Relaxed surfaces of Fr2Te (P63/mmc)

Miller indices refer to the conventional cell with roughly a = 6.6 Å, c = 8.1 Å. A slab's termination, or an adsorbate's site, needn't be the most stable one. Unless it was free, the lattice is the bulk crystal's, which may come from another functional.

A (11-22) slab (20 Fr and 10 Te atoms), relaxed in r2SCAN+rVV10 with the first 12 atoms held:
30
Lattice="10.4705 0 0 0 11.182 0 0 0 28.1361" pbc="T T F"
Te 10.103 1.864 12.162
Te 4.867 3.727 12.162
Fr 4.867 7.455 12.162
Fr 10.103 9.318 12.162
Fr 6.49 0 13.433
Fr 1.255 5.591 13.433
Fr 2.877 1.864 14.703
Fr 8.112 3.727 14.703
Te 8.112 7.455 14.703
Te 2.877 9.318 14.703
Fr 9.735 0 15.974
Fr 4.5 5.591 15.974
Fr 4.713 6.853 8.036
Fr 9.948 9.92 8.036
Te 1.429 7.238 9.604
Te 6.664 9.535 9.604
Fr 7.217 2.032 9.725
Fr 1.982 3.559 9.725
Fr 8.304 5.822 11.175
Fr 3.068 10.951 11.175
Te 5.833 2.043 17.104
Te 0.597 3.548 17.104
Fr 0.951 7.279 17.328
Fr 6.186 9.494 17.328
Fr 7.941 6.236 19.104
Fr 2.706 10.537 19.104
Te 4.269 7.077 19.37
Te 9.504 9.696 19.37
Fr 8.587 2.016 19.726
Fr 3.352 3.575 19.726
